Relaxed structures from a DFT study of one Xe atom in amorphous SiO2 with one OH group to six Si (modelled as Si36O75H6)

They can include metastable forms, forms that only their symmetry keeps from distorting, and reference structures, such as a clean host or a free molecule. Many lattices were held, and may come from another functional. Learned potentials proposed many of the starting structures, and made any amorphous part.

A cell of the film with one added Xe (6 H, 75 O, 36 Si and 1 Xe atoms), relaxed in r2SCAN+rVV10:
118
Lattice="12.0737 -0.1073 0.0112 -0.1102 12.2191 0.2477 0.0128 0.2441 11.6212" pbc="T T T"
O 8.212 5.098 0.193
O 0.683 7.95 0.233
O 10.623 4.129 0.275
O 5.724 4.26 0.283
Si 4.128 4.452 0.266
Si -0.002 3.557 0.388
O 3.017 9.3 0.4
O 7.681 2.544 0.666
O 8.045 8.4 0.659
Si 7.167 1.02 0.846
O 11.868 1.907 0.796
O 5.442 8.388 0.83
Si 7.189 4.062 0.925
Si 11.35 7.436 0.901
O 5.542 0.989 0.953
O 10.528 8.744 1.406
Si 4.231 9.244 1.449
O 10.213 0.05 1.62
O 0.893 4.279 1.558
O 3.079 0.31 1.792
O 3.544 4.244 1.762
O 4.828 10.717 1.777
Si 4.665 0.033 1.927
Si 8.985 8.758 1.896
Si 11.371 1.063 2.074
H 0.047 5.797 2.085
O 11.568 6.483 2.18
O 7.738 0.459 2.284
O 8.529 10.211 2.414
Si 2.162 3.931 2.544
O 7.142 4.42 2.495
O 0.539 0.268 2.565
O 3.724 8.544 2.811
Si 8.903 11.718 2.793
Si 2.027 0.779 2.923
O 1.347 9.604 2.879
O 2.062 2.389 2.983
O 8.81 7.683 3.103
H 0.7 10.219 3.24
O 10.859 2.052 3.25
O 5.095 0.375 3.445
Si 2.423 8.775 3.752
O 2.071 4.806 3.863
Si 7.222 3.826 3.994
O 6.045 2.744 4.186
O 8.643 3.108 4.2
O 1.871 7.343 4.196
O 9.419 11.734 4.34
O 2.342 0.142 4.363
Si 10.175 2.75 4.533
Si 9.365 7.696 4.626
Si 5.501 1.323 4.685
O 10.982 4.104 4.858
O 10.583 6.686 4.86
O 9.896 9.196 4.942
O 7.005 5.023 5.049
Si 2.029 5.958 4.994
O 2.845 9.581 5.077
Si 9.369 10.608 5.507
O 6.621 0.559 5.583
O 4.176 1.551 5.591
O 8.164 7.318 5.634
O 5.297 10.434 5.632
Si 11.219 5.466 5.695
Si 2.9 0.573 5.817
O 10.207 1.801 5.843
H 4.198 6.016 5.811
O 0.716 5.761 5.909
O 3.263 5.872 6.011
O 7.842 10.49 5.991
Si 7.23 6.132 6.198
Si 3.832 10.056 6.233
Si 6.478 11.254 6.367
O 1.733 1.373 6.573
O 5.778 6.769 6.563
O 10.276 10.952 6.809
O 3.256 11.448 6.856
H 0.167 10.238 7.095
O 10.529 5.41 7.153
O 4.093 8.842 7.268
Si 10.178 1.941 7.46
O 7.917 5.448 7.501
Si 5.245 7.793 7.726
O 0.88 10.258 7.748
O 9.312 3.225 7.913
O 11.707 2.087 7.976
O 6.307 11.199 7.996
O 9.469 0.623 8.091
Si 1.17 1.692 8.052
Si 9.319 4.838 8.051
O 6.579 8.617 8.146
Si 9.79 11.279 8.351
Xe 5.883 2.553 8.637
O 2.11 2.832 8.69
O 8.608 10.285 8.806
O 1.265 0.341 8.923
O 4.587 6.899 8.878
Si 7.017 10.004 8.853
Si 0.568 11.051 9.131
O 2.428 5.429 9.22
O 11.03 11.03 9.333
O 9.551 5.249 9.585
Si 2.185 3.952 9.832
Si 3.316 6.648 9.826
O 2.468 8.002 9.961
O 6.587 9.915 10.426
O 1.219 10.285 10.364
O 6.732 7.285 10.525
O 0.761 3.936 10.604
O 3.388 3.641 10.893
H 7.152 6.499 10.911
Si 1.85 9.001 11.074
O 7.726 0.378 11.235
Si 9.722 5.488 11.165
O 3.797 6.179 11.318
H 7.172 11.765 11.252
O 10.406 6.926 11.416
Si 6.698 8.607 11.435

A cell of the film with one added Xe (6 H, 75 O, 36 Si and 1 Xe atoms), relaxed in r2SCAN+rVV10:
118
Lattice="12.0737 -0.1073 0.0112 -0.1102 12.2191 0.2477 0.0128 0.2441 11.6212" pbc="T T T"
O 5.646 4.1 0.215
Si 4.074 4.432 0.195
Si 11.986 3.424 0.344
O 10.507 4.052 0.261
O 5.134 8.575 0.609
O 11.863 1.863 0.696
O 7.676 2.487 0.706
Si 11.227 7.511 0.688
O 2.627 9.325 0.784
Si 7.331 0.92 0.918
Si 7.12 3.991 0.856
O 7.724 8.321 0.934
O 5.725 0.712 0.989
O 10.323 8.727 1.246
O 0.778 4.287 1.501
Si 4.023 9.203 1.585
O 3.447 4.206 1.668
O 10.287 12.06 1.841
O 3.248 0.643 1.878
H 0.062 5.901 1.89
Si 11.455 0.984 1.992
O 11.777 6.697 1.987
Si 8.876 8.694 1.967
Si 4.727 0.015 2.052
O 4.556 10.648 2.071
O 7.986 0.469 2.357
O 7.067 4.462 2.399
O 0.699 0.358 2.527
Si 2.066 4.036 2.492
O 8.528 10.157 2.533
Si 9.085 11.63 2.834
O 3.767 8.261 2.871
Si 2.116 0.959 2.986
O 10.795 1.954 3.115
O 1.978 2.568 3.136
H 0.721 7.824 3.096
O 8.894 7.591 3.154
O 5.274 0.348 3.529
O 1.96 5.154 3.626
O 1.184 8.475 3.657
Si 7.301 3.923 3.905
O 8.83 3.452 4.043
Si 2.718 8.34 4.118
O 6.298 2.698 4.175
O 9.682 11.614 4.349
O 2.482 0.289 4.392
Si 10.242 2.76 4.392
Si 5.705 1.323 4.737
O 11.301 3.938 4.718
Si 9.483 7.582 4.663
O 10.659 6.495 4.803
O 6.963 5.089 4.963
O 10.053 9.059 4.984
O 3.068 9.652 4.992
O 2.975 7.05 5.071
Si 2.262 5.607 5.163
Si 9.589 10.501 5.522
O 6.811 0.553 5.643
O 4.385 1.632 5.627
Si 11.353 5.286 5.616
O 5.541 10.397 5.638
O 10.046 1.826 5.699
O 8.288 7.249 5.695
Si 3.096 0.659 5.839
O 3.198 4.558 5.946
O 0.828 5.698 5.911
H 4.139 4.745 6.04
O 8.062 10.475 6.022
Si 7.259 6.107 6.183
Si 4.037 10.103 6.185
Si 6.696 11.236 6.394
O 1.94 1.422 6.635
O 5.841 6.757 6.611
O 10.497 10.832 6.83
O 3.515 11.514 6.792
O 10.543 5.066 6.997
H 0.365 10.617 7.091
Si 10.136 1.866 7.32
O 4.214 8.902 7.257
O 7.931 5.312 7.432
O 11.696 2.085 7.701
Si 5.316 7.81 7.737
O 1.1 10.779 7.701
O 9.223 3.053 7.93
O 9.524 0.507 7.952
Si 1.184 1.875 7.976
Si 9.316 4.665 7.969
O 6.516 11.173 8.02
Xe 11.613 7.799 8.245
O 6.669 8.584 8.209
Si 9.942 11.202 8.341
O 1.956 3.182 8.505
O 8.788 10.183 8.831
O 4.56 6.941 8.858
Si 7.18 9.961 8.886
O 1.268 0.684 9.067
Si 0.714 11.349 9.169
O 2.289 5.696 9.31
O 11.173 11.121 9.368
O 9.596 5.144 9.484
Si 2.057 4.157 9.762
Si 3.345 6.792 9.897
O 2.646 8.217 10.129
O 1.47 10.553 10.328
O 0.645 4.029 10.547
O 6.742 9.936 10.46
O 6.619 7.301 10.608
O 3.286 3.735 10.751
H 7.089 6.536 10.98
Si 9.639 5.383 11.073
Si 1.789 9.186 11.095
O 7.97 0.309 11.321
O 3.853 6.209 11.333
H 7.395 11.737 11.253
O 10.283 6.832 11.368
O 0.411 8.437 11.47
Si 6.554 8.648 11.479
O 8.117 5.25 11.654

A cell of the film with one added Xe (6 H, 75 O, 36 Si and 1 Xe atoms), relaxed in r2SCAN+rVV10:
118
Lattice="11.9688 -0.2539 -0.1469 -0.2523 11.9555 0.0988 -0.1467 0.0987 11.6706" pbc="T T T"
Si 11.264 1.529 -0.059
O 3.995 5.575 0.028
O 3.469 0.855 0.057
O 7.765 3.167 0.067
Si -0.019 4.581 0.316
Si 8.043 4.767 0.284
Si 4.966 9.146 0.336
O 0.869 1.513 0.395
O 5.166 3.3 0.369
O 6.611 5.474 0.566
O 4.849 10.758 0.652
Si 5.139 4.84 0.883
O 10.529 1.143 1.326
O 8.912 8.799 1.275
O 9.052 5.084 1.517
O 5.332 8.358 1.689
O 11.571 4.185 1.751
Xe 1.536 7.266 2.129
H 6.087 8.605 2.242
H 5.682 0.161 2.32
O 4.801 4.889 2.437
Si 10.168 4.512 2.519
Si 10.832 0.179 2.593
O 5.444 1.046 2.627
O 9.514 10.941 2.666
Si 9.132 9.376 2.772
O 0.089 11.742 2.772
O 2.875 0.421 2.943
O 9.505 3.225 3.253
H 10.342 7.601 3.539
Si 4.153 1.207 3.594
O 10.278 8.569 3.568
O 7.693 9.355 3.557
O 10.597 5.564 3.702
Si 1.404 11.525 3.672
O 3.889 2.787 3.812
Si 4.598 4.26 3.903
O 1.74 9.933 3.903
O 10.618 1.008 3.997
Si 10.099 2.448 4.546
O 6.061 4.178 4.572
O 3.627 5.302 4.669
O 1.364 0.173 5.048
O 4.393 0.49 5.047
Si 11.464 5.064 5.013
O 1.059 5.563 4.99
O 4.072 9.742 5.001
O 11.238 3.449 5.147
Si 7.555 10.013 5.054
O 6.308 11.028 5.106
H 9.219 11.609 5.106
Si 2.542 9.253 5.165
O 2.524 7.66 5.381
H 6.223 3.855 5.47
Si 2.5 6.038 5.532
O 8.901 10.782 5.49
Si 4.789 11.049 5.638
O 9.022 2.167 5.729
O 7.338 8.832 6.13
O 10.936 5.942 6.261
O 1.897 9.969 6.502
Si 0.982 11.329 6.537
O 11.423 10.616 6.562
Si 8.581 2.864 7.136
O 6.987 3.163 7.111
O 2.701 5.558 7.077
O 8.47 6.682 7.099
O 4.614 10.897 7.236
O 9.344 4.246 7.315
Si 9.779 5.778 7.378
Si 8.161 8.241 7.381
O 1.86 3.088 7.507
O 4.464 3.599 7.528
O 1.72 0.386 7.591
O 9.598 8.957 7.555
Si 10.487 10.256 7.821
Si 2.994 4.193 7.904
O 5.582 1.22 8.029
O 11.583 1.599 8.081
Si 5.748 2.808 8.105
Si 1.24 1.789 8.245
H 2.35 9.207 8.168
O 9.587 11.531 8.226
O 8.968 1.955 8.418
Si 5.134 11.643 8.561
O 7.303 8.436 8.733
Si 10.225 0.999 8.766
O 10.401 6.147 8.814
O 2.834 9.052 8.993
O 11.498 9.983 9.047
O 6.523 10.955 9.021
O 2.974 4.434 9.497
O 6.075 3.23 9.625
O 1.824 1.792 9.741
Si 7.009 9.622 9.796
O 4.131 11.6 9.833
O 2.101 6.758 10.148
Si 2.322 8.343 10.339
O 10.496 0.812 10.356
Si 9.962 6.304 10.354
O 8.602 5.459 10.626
O 8.353 10.042 10.597
O 9.692 7.838 10.701
Si 0.072 10.196 10.706
Si 2.578 5.361 10.758
O 5.923 9.063 10.836
O 0.872 8.825 10.876
O 1.121 11.382 10.951
Si 1.835 0.943 11.111
Si 6.19 2.717 11.165
O 10.995 3.182 11.167
Si 4.653 0.162 11.257
O 5.971 1.12 11.252
O 11.177 5.79 11.273
O 3.419 8.676 11.474
Si 9.4 9.203 11.49
O 1.407 4.635 11.637
O 10.803 10.014 11.616

A cell of the film with one added Xe (6 H, 75 O, 36 Si and 1 Xe atoms), relaxed in r2SCAN+rVV10:
118
Lattice="11.9688 -0.2539 -0.1469 -0.2523 11.9555 0.0988 -0.1467 0.0987 11.6706" pbc="T T T"
Si 11.38 1.64 -0.069
O 10.828 9.943 -0.012
O 3.522 0.842 0.097
O 7.801 3.137 0.142
O 5.178 3.287 0.214
O 0.997 1.671 0.337
Si 0.009 4.712 0.34
Si 8.062 4.743 0.33
Si 4.941 9.14 0.36
O 6.623 5.429 0.628
O 4.909 10.75 0.682
Si 5.134 4.789 0.824
O 10.671 1.219 1.31
O 8.774 8.934 1.339
O 9.094 5.101 1.528
O 5.367 8.34 1.688
O 11.642 4.345 1.783
H 6.1 8.64 2.243
H 5.657 0.049 2.296
O 4.707 4.719 2.358
Si 10.221 4.588 2.547
Si 10.904 0.227 2.571
O 5.371 0.931 2.572
O 9.445 11.133 2.636
O 0.057 11.582 2.685
O 2.866 0.094 2.823
Si 9.031 9.588 2.807
O 9.606 3.272 3.271
Si 4.019 1.053 3.459
O 3.553 2.605 3.489
H 10.232 7.816 3.59
O 10.171 8.782 3.623
O 7.616 9.643 3.626
Si 1.365 11.258 3.566
O 10.6 5.647 3.738
Si 4.411 3.968 3.754
O 1.714 9.663 3.796
O 10.878 1.115 3.946
Xe 7.176 6.394 4.033
O 5.803 3.506 4.425
Si 10.261 2.486 4.532
O 3.592 5.045 4.634
O 1.076 5.699 4.934
O 4.068 9.81 4.932
O 4.258 0.527 4.995
Si 11.497 5.162 5.029
O 1.099 11.872 5.04
Si 2.603 9.132 5.076
O 11.323 3.541 5.177
Si 7.521 10.231 5.152
O 2.801 7.548 5.265
O 6.247 11.198 5.294
H 6.035 3.552 5.36
H 9.08 0.062 5.523
Si 2.571 5.953 5.469
O 8.856 11.054 5.526
O 9.184 2.125 5.712
Si 4.681 11.126 5.655
O 7.378 8.985 6.17
O 10.99 6.014 6.307
O 1.891 9.773 6.421
Si 1.015 11.163 6.478
O 11.465 10.503 6.629
O 7.06 3.03 7.044
O 2.734 5.496 7.025
Si 8.672 2.871 7.083
O 8.49 6.77 7.054
O 9.305 4.325 7.197
O 4.42 10.943 7.242
Si 9.774 5.843 7.365
Si 8.161 8.31 7.401
O 1.812 0.279 7.455
O 2.05 2.969 7.471
O 4.596 3.678 7.604
O 9.584 9.009 7.675
Si 3.069 4.166 7.897
Si 10.54 10.26 7.916
O 5.517 1.214 8.036
O 11.738 1.566 8.026
Si 5.843 2.778 8.095
Si 1.392 1.668 8.173
H 2.291 9.143 8.256
O 9.677 11.578 8.264
O 9.142 2.042 8.389
Si 5.05 11.633 8.553
Si 10.369 1.054 8.749
O 7.26 8.402 8.736
O 10.324 6.188 8.838
O 6.443 10.899 8.93
O 2.645 9.246 9.151
O 11.535 9.987 9.155
O 2.911 4.458 9.477
O 6.301 3.165 9.588
O 1.963 1.6 9.671
Si 6.92 9.6 9.772
O 4.13 11.586 9.88
O 2.126 6.834 10.124
O 10.634 0.915 10.341
Si 9.905 6.342 10.387
Si 2.241 8.405 10.462
O 8.234 10.058 10.605
Si 2.594 5.429 10.73
O 8.592 5.425 10.653
O 9.551 7.849 10.79
O 5.808 9.032 10.781
Si 0.022 10.197 10.847
Si 1.897 0.918 11.13
Si 6.276 2.681 11.139
O 0.793 8.808 11.084
O 6.034 1.09 11.246
O 11.045 3.296 11.202
O 1.073 11.372 11.153
Si 4.702 0.155 11.291
O 11.171 5.897 11.278
Si 9.273 9.245 11.538
O 3.905 5.703 11.63
O 3.342 8.713 11.598
O 1.437 4.788 11.678

A cell of the film with one added Xe (6 H, 75 O, 36 Si and 1 Xe atoms), relaxed in r2SCAN+rVV10:
118
Lattice="11.9688 -0.2539 -0.1469 -0.2523 11.9555 0.0988 -0.1467 0.0987 11.6706" pbc="T T T"
Si 11.284 1.604 -0.052
O 7.753 3.21 0.005
O 10.91 9.986 -0.001
O 3.488 0.878 0.055
O 5.153 3.291 0.327
Si 8.002 4.809 0.261
Si 5.008 9.161 0.323
O 0.901 1.618 0.37
Si -0.059 4.689 0.372
O 6.558 5.49 0.536
O 4.866 10.772 0.637
Si 5.091 4.835 0.821
O 10.571 1.156 1.326
O 8.942 8.765 1.337
O 8.988 5.106 1.514
O 5.48 8.396 1.654
O 11.551 4.335 1.812
H 6.219 8.685 2.208
H 5.675 0.054 2.256
O 4.714 4.874 2.367
Si 10.101 4.566 2.531
Si 10.863 0.183 2.584
O 5.478 0.937 2.6
O 9.536 10.951 2.67
Si 9.165 9.386 2.818
O 0.11 11.722 2.751
O 2.909 0.316 2.903
O 9.5 3.221 3.211
Si 4.177 1.121 3.547
H 10.344 7.625 3.618
O 10.314 8.596 3.627
O 7.728 9.379 3.603
Si 1.427 11.434 3.629
O 3.902 2.704 3.714
Si 4.551 4.198 3.819
O 10.432 5.608 3.753
O 1.757 9.833 3.822
O 10.649 1.022 3.986
Si 10.102 2.463 4.511
O 6.019 4.169 4.487
O 3.532 5.17 4.607
O 0.959 5.668 4.796
O 1.404 0.062 5.017
O 4.403 0.454 5.028
Si 11.402 5.101 4.987
O 4.089 9.719 4.976
O 11.23 3.478 5.109
Si 2.568 9.181 5.096
Si 7.604 10.043 5.1
H 9.272 11.642 5.095
O 6.327 11.015 5.159
O 2.586 7.587 5.266
H 6.196 3.83 5.375
Si 2.417 5.977 5.411
O 8.935 10.844 5.521
Si 4.794 11.017 5.642
O 9.012 2.207 5.685
O 7.435 8.859 6.181
O 10.947 5.91 6.306
O 1.907 9.854 6.449
Si 1.053 11.248 6.525
O 11.49 10.622 6.644
O 2.485 5.448 6.95
Si 8.572 2.848 7.118
O 6.972 3.152 7.089
O 8.491 6.685 7.163
O 4.605 10.864 7.242
O 1.841 2.977 7.446
O 9.33 4.228 7.378
Si 9.79 5.758 7.43
Si 8.288 8.27 7.41
O 4.403 3.613 7.513
O 9.776 8.879 7.505
O 1.838 0.301 7.564
Si 2.892 4.151 7.837
Si 10.599 10.187 7.904
O 5.514 1.234 7.969
O 11.614 1.448 8.029
Si 5.704 2.82 8.059
Xe 5.087 6.869 8.121
Si 1.274 1.676 8.209
O 8.986 1.863 8.335
H 2.258 9.15 8.295
O 9.633 11.399 8.363
Si 5.12 11.663 8.542
Si 10.245 0.936 8.758
O 7.538 8.597 8.795
O 10.418 6.149 8.86
O 6.541 11.038 9.01
O 11.592 9.875 9.139
O 2.64 9.238 9.178
O 2.785 4.459 9.421
O 6.045 3.231 9.58
O 1.844 1.731 9.708
Si 7.047 9.735 9.823
O 4.134 11.618 9.825
O 2.051 6.825 10.143
O 10.517 0.904 10.356
Si 9.937 6.389 10.379
Si 2.272 8.384 10.492
O 8.567 5.556 10.632
Si 2.506 5.397 10.708
O 9.665 7.94 10.675
O 5.882 9.107 10.741
Si 0.082 10.189 10.835
O 8.286 10.164 10.772
Si 1.846 0.964 11.125
Si 6.185 2.729 11.12
O 1.103 11.402 11.053
Si 4.666 0.181 11.245
O 5.99 1.13 11.224
O 10.963 3.272 11.247
O 0.871 8.836 11.181
O 11.127 5.9 11.342
Si 9.372 9.26 11.549
O 3.827 5.653 11.592
O 3.445 8.634 11.568
O 1.362 4.746 11.673

A cell of the film with one added Xe (6 H, 75 O, 36 Si and 1 Xe atoms), relaxed in r2SCAN+rVV10:
118
Lattice="11.9688 -0.2539 -0.1469 -0.2523 11.9555 0.0988 -0.1467 0.0987 11.6706" pbc="T T T"
Si 11.316 1.628 -0.047
O 10.894 9.985 0.015
O 3.517 0.952 0.066
O 7.811 3.153 0.118
O 1.608 4.528 0.065
O 4.035 5.609 0.089
O 5.195 3.285 0.257
Si 8.096 4.757 0.327
O 0.925 1.637 0.392
Si 0.027 4.659 0.373
O 4.7 10.684 0.471
O 6.645 5.431 0.64
Si 5.174 4.768 0.883
H 4.171 7.326 1.136
O 10.588 1.235 1.335
O 4.507 8.219 1.299
O 8.857 8.914 1.36
O 9.117 5.099 1.541
O 11.657 4.302 1.815
O 4.767 4.721 2.423
Si 10.881 0.249 2.587
O 5.35 1.073 2.592
Si 10.242 4.596 2.57
O 9.48 11.099 2.697
O 0.075 11.689 2.678
O 2.89 0.253 2.818
Si 9.078 9.539 2.838
H 6.18 1.365 2.989
O 9.595 3.298 3.3
Si 4.022 1.18 3.522
H 10.316 7.781 3.597
O 10.248 8.747 3.628
Si 1.395 11.399 3.553
O 3.498 2.721 3.65
O 10.659 5.655 3.749
O 7.688 9.595 3.674
O 1.753 9.81 3.791
Si 4.426 4.05 3.854
O 10.769 1.099 3.997
Xe 7.19 6.435 4.054
O 5.795 3.484 4.507
Si 10.237 2.524 4.574
O 3.699 5.221 4.69
O 1.344 0.093 4.91
O 4.13 9.843 4.917
O 4.308 0.563 5.013
Si 11.559 5.166 5.043
O 1.148 5.68 4.969
Si 2.632 9.252 5.065
H 9.317 11.757 5.149
O 11.36 3.543 5.17
Si 7.587 10.23 5.165
O 2.733 7.664 5.314
O 6.326 11.233 5.25
H 6.155 3.693 5.38
Si 2.609 6.055 5.535
O 8.937 10.992 5.598
Si 4.764 11.155 5.627
O 9.154 2.241 5.75
O 7.407 9.042 6.248
O 11.066 6.032 6.315
O 1.96 10.001 6.376
Si 1.025 11.344 6.449
O 11.49 10.637 6.615
Si 8.677 2.971 7.13
O 7.078 3.256 7.078
O 2.805 5.573 7.083
O 8.588 6.821 7.071
O 4.527 10.965 7.223
O 9.409 4.371 7.285
O 1.8 0.451 7.442
Si 9.87 5.895 7.399
Si 8.241 8.354 7.438
O 1.947 3.124 7.551
O 4.549 3.61 7.59
O 9.67 9.058 7.692
O 5.766 1.224 7.923
Si 3.081 4.221 7.943
H 2.012 9.154 7.862
Si 10.553 10.37 7.896
O 11.656 1.644 8.043
Si 5.869 2.815 8.074
Si 1.31 1.79 8.209
O 9.617 11.64 8.237
O 9.063 2.094 8.434
O 1.795 8.428 8.467
Si 5.143 11.695 8.519
Si 10.294 1.099 8.764
O 7.357 8.418 8.785
O 10.419 6.239 8.873
O 6.442 10.887 9.036
O 11.553 10.221 9.153
O 3.039 4.478 9.541
O 6.232 3.172 9.602
O 1.848 1.689 9.715
Si 6.991 9.593 9.837
O 4.107 11.8 9.756
Si 2.013 8.288 10.04
O 1.992 6.714 10.31
O 10.57 0.921 10.355
Si 9.987 6.36 10.421
O 3.382 8.964 10.56
O 8.315 10.076 10.636
O 8.65 5.462 10.672
Si 2.6 5.353 10.827
O 9.655 7.87 10.826
Si 0.051 10.275 10.826
O 0.777 8.848 10.935
O 5.943 8.968 10.88
Si 6.274 2.677 11.144
Si 4.655 0.205 11.233
Si 1.87 0.972 11.158
O 11.008 3.288 11.223
O 1.156 11.386 11.181
O 6.03 1.087 11.275
O 11.237 5.871 11.318
Si 9.35 9.261 11.569
Si 4.543 9.232 11.654

A cell of the film with one added Xe (6 H, 75 O, 36 Si and 1 Xe atoms), relaxed in r2SCAN+rVV10:
118
Lattice="11.9688 -0.2539 -0.1469 -0.2523 11.9555 0.0988 -0.1467 0.0987 11.6706" pbc="T T T"
O 11.036 9.942 -0.051
Si 11.167 1.494 -0.008
O 7.652 3.117 0.033
O 1.501 4.401 0.017
Si 4.752 9.069 0.024
O 3.895 5.57 0.11
O 5.044 3.27 0.246
Si 7.972 4.701 0.344
O 0.79 1.542 0.36
Si -0.065 4.531 0.409
O 4.54 10.652 0.365
O 6.53 5.391 0.657
Si 5.049 4.745 0.903
O 10.519 0.987 1.387
H 4.189 7.412 1.397
O 4.603 8.283 1.425
O 9.172 8.735 1.378
O 8.989 4.946 1.588
Xe 7.369 11.594 1.637
O 11.583 4.201 1.858
O 4.666 4.717 2.444
O 0.626 0.032 2.593
Si 10.139 4.441 2.587
Si 11.039 0.125 2.664
H 6.266 1.031 2.869
O 5.554 1.68 2.911
Si 9.499 9.162 2.91
O 10.049 10.68 2.939
O 3.126 0.549 3.06
O 9.542 3.11 3.287
H 10.521 7.267 3.62
O 10.625 8.234 3.58
O 8.099 9.168 3.733
Si 1.596 11.664 3.674
Si 4.266 1.411 3.844
O 10.515 5.486 3.796
O 1.832 10.051 3.865
Si 4.532 4.359 4.012
O 10.732 0.953 4.054
O 3.782 2.913 4.236
Si 10.16 2.377 4.593
O 6.02 4.398 4.624
O 3.597 5.534 4.606
O 6.428 10.911 4.927
O 1.423 0.283 5.035
O 1.022 5.625 5.005
O 4.138 9.744 4.977
Si 11.45 5.03 5.083
Si 2.584 9.35 5.143
Si 7.717 9.946 5.099
H 9.448 11.464 5.119
O 4.612 0.501 5.156
O 11.276 3.405 5.196
O 2.427 7.772 5.372
H 6.251 4.017 5.484
Si 2.454 6.154 5.539
Si 4.964 10.988 5.593
O 9.045 2.118 5.741
O 8.938 10.843 5.655
O 7.36 8.859 6.24
O 10.919 5.879 6.346
O 2.02 10.154 6.474
Si 1.015 11.441 6.522
O 11.484 10.635 6.56
O 6.948 3.167 7.026
Si 8.536 2.82 7.12
O 2.732 5.613 7.056
O 8.467 6.663 7.208
O 4.906 10.781 7.198
O 9.298 4.194 7.355
O 1.742 3.226 7.503
O 4.384 3.538 7.498
Si 9.757 5.72 7.46
Si 8.2 8.237 7.463
O 9.663 8.916 7.544
O 1.663 0.523 7.586
Si 10.543 10.223 7.811
Si 2.96 4.242 7.894
H 2.101 9.187 7.938
O 5.665 1.192 7.972
Si 5.717 2.792 8.028
O 11.483 1.665 8.102
Si 1.142 1.913 8.232
O 9.641 11.478 8.276
O 8.856 1.872 8.396
O 1.965 8.386 8.467
Si 5.207 11.624 8.53
Si 10.157 0.984 8.781
O 7.373 8.476 8.827
O 10.379 6.025 8.91
O 11.536 9.878 9.032
O 6.505 10.966 9.242
O 6.051 3.254 9.537
O 2.99 4.482 9.498
O 3.996 11.628 9.616
O 1.735 1.961 9.723
Si 7.077 9.618 9.936
Si 2.123 8.191 10.044
O 1.841 6.636 10.3
O 10.383 0.838 10.382
Si 9.949 6.264 10.442
O 3.578 8.641 10.571
O 8.553 5.481 10.739
O 9.766 7.827 10.719
O 8.439 10.026 10.706
Si 0.122 10.218 10.68
Si 2.494 5.285 10.814
O 1.074 11.496 10.775
Si 1.748 1.039 11.04
O 1.013 8.924 10.969
O 6.074 9.009 11.035
Si 4.484 0.139 11.071
O 5.8 1.108 11.07
Si 6.089 2.698 11.061
O 10.844 3.169 11.326
O 11.153 5.755 11.381
O 3.239 1.002 11.631
Si 9.517 9.176 11.555
